Relaxed structures: monolayer ZrS3 on VN(100)

The learned potential PET-MAD placed the sheet on the contact. DFT then relaxed the sheet and the contact's outer planes.

The sheet on a slab of the contact (N45S24V45Zr8), relaxed in r2SCAN+rVV10:
122
Lattice="7.2693 5.1548 0 -7.2693 5.1548 0 0 0 31.0675" pbc="T T F"
N -0.404 2.005 7.035
N 3.635 2.577 7.035
N -2.827 3.723 7.035
N 1.212 4.296 7.035
N 5.25 4.868 7.035
N -5.25 5.441 7.035
N -1.211 6.014 7.035
N 2.827 6.587 7.035
N 0.404 8.305 7.035
V 0 0 7.299
V -2.423 1.718 7.299
V 1.615 2.291 7.299
V -4.846 3.437 7.299
V -0.808 4.009 7.299
V 3.231 4.582 7.299
V -3.231 5.728 7.299
V 0.808 6.3 7.299
V -1.615 8.019 7.299
V -0.404 2.005 9.146
V 3.635 2.577 9.146
V -2.827 3.723 9.146
V 1.212 4.296 9.146
V 5.25 4.868 9.146
V -5.25 5.441 9.146
V -1.211 6.014 9.146
V 2.827 6.587 9.146
V 0.404 8.305 9.146
N 0 0 9.208
N -2.423 1.718 9.208
N 1.615 2.291 9.208
N -4.846 3.437 9.208
N -0.808 4.009 9.208
N 3.231 4.582 9.208
N -3.231 5.728 9.208
N 0.808 6.3 9.208
N -1.615 8.019 9.208
N -0.404 2.005 11.22
N 3.635 2.577 11.22
N -2.827 3.723 11.22
N 1.212 4.296 11.22
N 5.25 4.868 11.22
N -5.25 5.441 11.22
N -1.211 6.014 11.22
N 2.827 6.587 11.22
N 0.404 8.305 11.22
V 0 0 11.273
V -2.423 1.718 11.273
V 1.615 2.291 11.273
V -4.846 3.437 11.273
V -0.808 4.009 11.273
V 3.231 4.582 11.273
V -3.231 5.728 11.273
V 0.808 6.3 11.273
V -1.615 8.019 11.273
N 0 0 13.279
N -2.423 1.718 13.279
V -0.404 2.005 13.298
N 1.615 2.291 13.279
V 3.635 2.577 13.298
N -4.846 3.437 13.279
V -2.827 3.723 13.298
N -0.808 4.009 13.279
V 1.212 4.296 13.298
N 3.231 4.582 13.279
V 5.25 4.868 13.298
V -5.25 5.441 13.298
N -3.231 5.728 13.279
V -1.211 6.014 13.298
N 0.808 6.3 13.279
V 2.827 6.587 13.298
N -1.615 8.019 13.279
V 0.404 8.305 13.298
V 0.69 6.25 15.138
V 0.062 0.133 15.207
V 1.614 2.249 15.178
V -0.805 4.176 15.22
V 3.341 4.707 15.233
V -3.429 5.782 15.173
V 4.814 6.846 15.153
V -1.474 7.925 15.226
V 2.48 8.394 15.235
N 3.648 2.596 15.335
N 1.204 4.272 15.339
N -0.438 2.047 15.357
N -2.849 3.719 15.36
N 5.311 4.835 15.35
N -5.282 5.404 15.398
N -1.301 6.028 15.386
N 2.788 6.531 15.38
N 0.447 8.283 15.354
S -0.866 4.629 18.003
S 2.869 4.735 17.98
S -1.042 7.918 18.011
S 2.678 8.029 17.987
S 6.537 4.818 18.11
S 2.574 2.688 18.164
S -0.956 2.586 18.341
S -4.443 4.917 18.302
Zr 4.55 3.763 19.71
Zr 0.933 8.908 19.739
Zr -2.718 3.751 19.774
Zr 0.895 3.773 19.758
S 0.917 1.18 20.644
S -2.703 6.347 20.608
S 0.915 6.339 20.57
S 4.534 6.323 20.607
S -4.541 3.752 21.616
S -0.901 3.766 21.624
S 2.74 3.759 21.584
S -0.905 8.916 21.578
Zr -0.905 1.177 22.5
Zr -4.531 6.337 22.5
Zr -0.899 6.345 22.485
Zr 2.728 6.329 22.485
S 0.919 5.3 24.049
S 0.912 7.374 24.05
S -2.734 2.21 24.057
S 0.91 2.216 24.064
S -6.348 5.298 24.064
S -2.703 5.306 24.058
S 4.545 5.29 24.055
S -2.714 7.38 24.057

The sheet on a slab of the contact (N54S24V54Zr8), relaxed in r2SCAN+rVV10:
140
Lattice="7.2693 5.1548 0 -7.2693 5.1548 0 0 0 33.2603" pbc="T T F"
N 0 0 6.98
N -2.423 1.718 6.98
N 1.615 2.291 6.98
N -4.846 3.437 6.98
N -0.808 4.009 6.98
N 3.231 4.582 6.98
N -3.231 5.728 6.98
N 0.808 6.3 6.98
N -1.615 8.019 6.98
V -0.404 2.005 7.248
V 3.635 2.577 7.248
V -2.827 3.723 7.248
V 1.212 4.296 7.248
V 5.25 4.868 7.248
V -5.25 5.441 7.248
V -1.211 6.014 7.248
V 2.827 6.587 7.248
V 0.404 8.305 7.248
V 0 0 9.063
V -2.423 1.718 9.063
V 1.615 2.291 9.063
V -4.846 3.437 9.063
V -0.808 4.009 9.063
V 3.231 4.582 9.063
V -3.231 5.728 9.063
V 0.808 6.3 9.063
V -1.615 8.019 9.063
N -0.404 2.005 9.182
N 3.635 2.577 9.182
N -2.827 3.723 9.182
N 1.212 4.296 9.182
N 5.25 4.868 9.182
N -5.25 5.441 9.182
N -1.211 6.014 9.182
N 2.827 6.587 9.182
N 0.404 8.305 9.182
N 0 0 11.181
N -2.423 1.718 11.181
N 1.615 2.291 11.181
N -4.846 3.437 11.181
N -0.808 4.009 11.181
N 3.231 4.582 11.181
N -3.231 5.728 11.181
N 0.808 6.3 11.181
N -1.615 8.019 11.181
V -0.404 2.005 11.361
V 3.635 2.577 11.361
V -2.827 3.723 11.361
V 1.212 4.296 11.361
V 5.25 4.868 11.361
V -5.25 5.441 11.361
V -1.211 6.014 11.361
V 2.827 6.587 11.361
V 0.404 8.305 11.361
V 0 0 13.197
V -2.423 1.718 13.197
V 1.615 2.291 13.197
V -4.846 3.437 13.197
V -0.808 4.009 13.197
V 3.231 4.582 13.197
V -3.231 5.728 13.197
V 0.808 6.3 13.197
V -1.615 8.019 13.197
N -0.404 2.005 13.369
N 3.635 2.577 13.369
N -2.827 3.723 13.369
N 1.212 4.296 13.369
N 5.25 4.868 13.369
N -5.25 5.441 13.369
N -1.211 6.014 13.369
N 2.827 6.587 13.369
N 0.404 8.305 13.369
N 0 0 15.373
N -2.423 1.718 15.373
N 1.615 2.291 15.373
N -4.846 3.437 15.373
N -0.808 4.009 15.373
N 3.231 4.582 15.373
N -3.231 5.728 15.373
N 0.808 6.3 15.373
N -1.615 8.019 15.373
V -0.404 2.005 15.507
V 3.635 2.577 15.507
V -2.827 3.723 15.507
V 1.212 4.296 15.507
V 5.25 4.868 15.507
V -5.25 5.441 15.507
V -1.211 6.014 15.507
V 2.827 6.587 15.507
V 0.404 8.305 15.507
V -0.744 4.06 17.341
V 3.054 4.687 17.318
V -3.1 5.636 17.315
V 0.708 6.303 17.339
V 0.007 10.284 17.297
V -2.275 1.674 17.369
V 1.692 2.075 17.377
V -4.848 3.453 17.362
V -1.74 8.209 17.373
N -0.319 2 17.533
N 3.61 2.58 17.523
N -2.774 3.67 17.516
N 1.196 4.284 17.54
N 5.199 4.928 17.54
N -5.189 5.357 17.539
N 2.804 6.626 17.497
N 0.353 8.307 17.513
N -1.231 6.061 17.551
S 1.796 1.714 20.128
S -1.765 8.578 20.115
S -1.921 1.587 20.169
S 1.961 8.722 20.177
S -1.639 3.638 20.297
S 1.668 6.673 20.29
S 1.909 3.749 20.479
S -1.865 6.55 20.5
Zr -3.615 2.575 21.872
Zr 0.04 2.567 21.902
Zr -3.618 7.73 21.926
Zr -0.002 7.744 21.904
S -7.251 5.155 22.726
S -3.633 5.142 22.766
S 0.02 5.154 22.803
S 3.67 5.165 22.764
S -1.802 2.578 23.737
S 1.84 7.729 23.737
S 1.834 2.568 23.775
S -1.798 7.742 23.774
Zr -5.438 5.145 24.642
Zr 5.474 5.163 24.642
Zr -1.803 5.152 24.657
Zr 1.841 5.155 24.657
S 0.015 1.036 26.206
S -3.621 4.109 26.213
S 0.023 4.118 26.222
S 3.669 4.125 26.215
S -3.631 6.183 26.214
S 0.014 6.191 26.221
S 3.659 6.199 26.212
S 0.021 9.272 26.206
